Relaxed surfaces of Ta7N9 (P321)

Miller indices refer to the conventional cell with roughly a = 5.1 Å, c = 8.2 Å. A slab's termination, or an adsorbate's site, needn't be the most stable one. Unless it was free, the lattice is the bulk crystal's, which may come from another functional.

A (10-10) slab (27 N and 21 Ta atoms), relaxed in r2SCAN:
48
Lattice="5.1207 0 0 0 8.0809 0 0 0 26.8471" pbc="T T F"
Ta 0.193 0.197 7.635
N 1.723 1.32 7.615
N 1.74 4.032 7.62
N 1.448 6.72 7.711
Ta 0.185 5.148 7.779
N 4.128 6.766 8.67
Ta 2.541 2.711 8.899
N 4.163 4.006 9.01
Ta 2.529 5.37 9.026
Ta 2.526 8.068 9.012
N 4.222 1.324 9.096
N 1.59 1.323 10.402
N 1.82 3.961 10.409
Ta 0.034 2.846 10.478
N 1.821 6.743 10.544
Ta 5.111 7.956 10.47
Ta 2.556 0.137 11.95
N 4.411 1.336 11.876
Ta 2.578 5.227 11.942
N 4.352 4.052 12.047
N 4.148 6.737 12.03
N 1.688 6.739 13.274
Ta 0 0 13.424
Ta 0.017 2.706 13.413
N 1.607 4.04 13.424
Ta 0.017 5.374 13.434
N 1.688 1.342 13.573
N 4.148 1.344 14.817
N 4.352 4.029 14.8
Ta 2.578 2.853 14.905
Ta 2.556 7.944 14.897
N 4.411 6.745 14.971
N 1.821 1.338 16.303
Ta 5.111 0.125 16.377
N 1.82 4.12 16.438
Ta 0.034 5.235 16.369
N 1.59 6.758 16.445
Ta 2.526 0.013 17.835
Ta 2.529 2.711 17.821
N 4.163 4.075 17.837
N 4.222 6.757 17.751
Ta 2.541 5.37 17.948
N 4.128 1.314 18.178
N 1.448 1.361 19.136
Ta 0.185 2.933 19.068
N 1.74 4.049 19.227
N 1.723 6.761 19.232
Ta 0.193 7.884 19.212

A (11-23) slab (54 N and 42 Ta atoms), relaxed in r2SCAN with the first 41 atoms held:
96
Lattice="8.8692 0 0 4.4346 11.1489 0 0 0 26.103" pbc="T T F"
N 1.382 2.033 11.032
N 3.053 5.739 11.023
N 4.435 9.455 11.034
N 4.592 1.96 11.109
N 8.712 5.667 11.099
N 7.33 1.845 11.23
N 5.974 5.552 11.22
N 7.493 9.333 11.162
N 10.246 9.333 11.162
Ta 2.956 2.232 12.573
Ta 5.913 9.654 12.563
Ta 8.869 2.329 12.665
Ta 4.435 6.055 12.675
Ta 8.869 9.752 12.656
Ta 5.913 2.427 12.758
Ta 7.391 6.153 12.768
N 5.816 0.269 12.888
N 7.488 3.975 12.879
N 8.869 7.691 12.89
N 0.157 0.196 12.965
N 4.277 3.903 12.955
N 3.058 7.569 13.017
N 5.811 7.569 13.017
N 2.896 0.081 13.086
N 1.539 3.788 13.076
Ta 7.391 0.468 14.429
Ta 10.347 7.89 14.419
Ta 4.435 0.565 14.521
Ta 8.869 4.291 14.53
Ta 4.435 7.988 14.512
Ta 1.478 0.663 14.614
Ta 2.956 4.389 14.623
N 3.053 2.211 14.735
N 4.435 5.927 14.745
N 5.816 9.654 14.744
N 8.712 2.139 14.811
N 9.026 9.581 14.82
N 5.974 2.024 14.932
N 7.493 5.805 14.873
N 10.246 5.805 14.873
N 11.765 9.466 14.941
N 2.854 2.011 7.382
Ta 4.264 2.205 8.639
Ta 1.556 2.17 8.768
N 5.664 4.117 9.042
Ta 9.004 5.656 8.957
Ta 2.864 5.827 8.998
N 7.535 7.121 9.034
Ta 4.491 9.588 9.018
N 4.638 0.336 9.131
N 4.266 7.463 9.079
N 1.336 0.044 9.212
N 8.98 3.68 9.252
Ta 5.882 6.198 9.343
N 11.903 10.726 9.3
N 2.89 3.724 9.404
N 10.343 7.231 9.534
Ta 3.035 0.304 10.57
Ta 5.92 0.209 10.673
Ta 7.385 3.967 10.722
Ta 8.761 7.803 10.704
Ta 8.851 0.344 10.811
Ta 4.435 4.057 10.802
Ta 11.791 7.928 10.942
Ta 10.341 4.189 10.955
Ta 5.863 6.097 16.305
Ta 7.39 9.85 16.296
Ta 7.465 2.636 16.446
Ta 8.884 6.281 16.366
Ta 4.446 9.965 16.388
Ta 10.325 10.014 16.443
Ta 4.474 2.513 16.471
N 4.327 0.334 16.639
N 7.493 0.416 16.643
N 8.869 4.136 16.6
N 10.268 7.874 16.578
N 1.554 0.336 16.749
N 4.481 7.838 16.654
N 5.908 4.047 16.83
N 3.153 4.154 16.765
N 7.317 7.635 16.953
Ta 10.396 4.014 18.019
Ta 11.549 7.022 18.092
Ta 9.029 0.854 18.154
N 9.665 6.039 18.207
Ta 3.134 0.886 18.303
Ta 5.807 8.406 18.261
Ta 8.978 8.365 18.301
Ta 4.474 4.466 18.421
N 5.183 6.337 18.447
N 4.421 2.354 18.544
N 7.542 9.775 18.53
N 4.634 10.025 18.538
N 1.538 2.103 18.827
N 10.822 8.412 19.078
N 2.803 5.03 19.184

A (11-22) slab (45 N and 35 Ta atoms), relaxed in r2SCAN with the first 32 atoms held:
80
Lattice="8.8692 0 0 0 9.5667 0 0 0 25.8023" pbc="T T F"
N 3.053 7.111 11.047
Ta 7.391 5.342 11.085
N 8.712 7.055 11.136
Ta 4.435 5.455 11.157
Ta 1.478 5.569 11.229
N 5.974 6.966 11.277
Ta 5.913 1.684 11.799
N 1.382 3.477 11.775
Ta 0 1.799 11.871
N 4.592 3.421 11.864
N 7.33 3.332 12.005
N 0 9.388 12.5
Ta 4.435 7.742 12.606
N 3.058 9.294 12.648
N 5.811 9.294 12.648
Ta 7.391 7.856 12.678
Ta 2.956 3.972 13.248
N 7.488 5.741 13.21
Ta 0 4.085 13.32
N 4.277 5.685 13.299
Ta 5.913 4.198 13.392
N 1.539 5.595 13.44
N 5.816 2.107 13.938
Ta 1.478 0.314 13.961
Ta 4.435 0.428 14.034
N 0.157 2.051 14.027
N 2.896 1.961 14.168
N 4.435 8.018 14.662
Ta 0 6.371 14.769
Ta 2.956 6.486 14.841
N 1.377 7.923 14.811
N 7.493 7.923 14.811
Ta 8.739 4.631 7.72
N 1.368 5.869 7.674
N 7.337 5.986 7.756
N 5.857 1.946 8.155
N 0.078 2.603 8.174
Ta 4.309 0.735 8.37
N 3.075 2.277 8.501
Ta 7.567 1.251 8.634
N 4.271 8.268 8.719
N 7.786 8.779 8.709
Ta 2.897 6.686 8.924
Ta 8.86 6.928 8.925
Ta 5.922 6.802 9.017
N 1.599 8.304 9.249
Ta 1.553 2.988 9.629
Ta 4.614 3.141 9.647
N 0.084 4.843 9.714
N 5.823 4.842 9.676
N 2.955 4.66 9.831
N 4.547 1.079 10.298
N 1.389 1.105 10.514
Ta 0.072 9.065 10.478
Ta 2.961 9.165 10.536
N 7.49 1.09 10.575
Ta 7.383 2.648 15.354
N 8.767 4.301 15.434
N 3.04 4.362 15.393
Ta 1.477 2.84 15.548
Ta 4.424 2.769 15.478
N 5.943 4.298 15.552
N 1.35 0.794 16.002
Ta 5.971 8.156 16.053
N 4.544 0.634 16.251
Ta 0.151 8.692 16.293
Ta 7.43 5.108 16.887
Ta 4.369 5.179 16.929
N 7.242 0.117 16.977
N 5.926 6.483 17.133
N 3.037 6.585 17.122
N 8.809 6.597 17.11
Ta 2.795 1.15 17.481
Ta 8.864 1.544 17.612
Ta 5.827 1.6 17.565
N 4.426 3.007 17.567
N 7.393 2.978 17.568
N 1.585 2.667 17.751
Ta 1.527 7.319 18.016
N 1.329 9.296 18.26

A (11-21) slab (45 N and 35 Ta atoms), relaxed in r2SCAN with the first 29 atoms held:
80
Lattice="8.8692 0 0 4.4346 8.4768 0 0 0 26.8494" pbc="T T F"
Ta 8.869 3.576 11.219
N 7.488 7.73 11.508
N 4.277 7.698 11.608
N 10.408 7.648 11.767
Ta 11.826 6.029 11.996
Ta 8.869 6.157 12.037
Ta 5.913 6.285 12.077
N 8.869 1.825 12.331
N 3.058 1.772 12.499
N 5.811 1.772 12.499
Ta 4.435 0.261 12.854
Ta 7.391 0.389 12.895
N 5.816 4.402 13.139
N 9.026 4.37 13.239
N 2.896 4.32 13.399
Ta 1.478 2.674 13.619
Ta 4.435 2.803 13.66
N 11.922 6.957 13.948
N 8.712 6.925 14.049
N 5.974 6.874 14.208
Ta 7.391 5.255 14.437
Ta 4.435 5.384 14.477
Ta 10.347 5.512 14.518
N 4.435 1.052 14.772
N 1.377 0.999 14.94
N 7.493 0.999 14.94
Ta 4.435 7.964 15.295
Ta 7.391 8.093 15.336
N 10.251 3.629 15.58
N 5.76 2.151 7.16
N 8.875 2.625 7.445
N 2.966 3.127 7.569
Ta 4.175 1.617 7.975
Ta 7.336 1.841 8.204
Ta 10.071 3.727 8.377
N 9.027 5.545 8.533
N 5.792 5.684 8.482
Ta 4.338 4.356 8.708
N 11.789 5.663 8.681
N 7.596 0.009 8.974
N 8.612 8.308 9.002
Ta 7.377 6.65 9.46
Ta 10.282 6.789 9.496
Ta 4.446 6.887 9.537
N 5.961 8.394 9.501
N 4.475 2.506 9.765
N 1.364 2.524 10.064
N 7.443 2.593 10.057
Ta 8.868 0.959 10.437
Ta 2.932 1.027 10.462
N 4.534 5.109 10.806
N 10.263 5.162 10.913
N 7.329 5.082 10.989
Ta 5.858 3.464 11.156
N 4.561 3.625 15.696
N 7.35 3.569 15.839
Ta 5.873 1.963 15.924
Ta 8.887 2.013 16.169
N 7.487 6.193 16.404
N 4.319 6.135 16.462
N 10.392 6.244 16.633
Ta 2.954 4.528 16.818
Ta 8.887 4.635 16.879
Ta 5.923 4.763 16.933
N 8.823 0.201 17.312
N 3.194 0.196 17.45
Ta 8.891 7.085 17.875
Ta 11.792 7.223 17.853
N 5.889 2.925 18.117
Ta 1.642 1.222 18.248
N 9.061 2.83 18.217
Ta 4.674 1.347 18.426
N 10.333 8.285 18.755
N 8.872 5.393 18.942
N 3.002 5.486 18.896
N 3.067 2.516 19.159
Ta 7.442 3.959 19.2
Ta 10.434 3.969 19.247
N 6.047 5.282 19.203
Ta 4.464 4.137 19.277
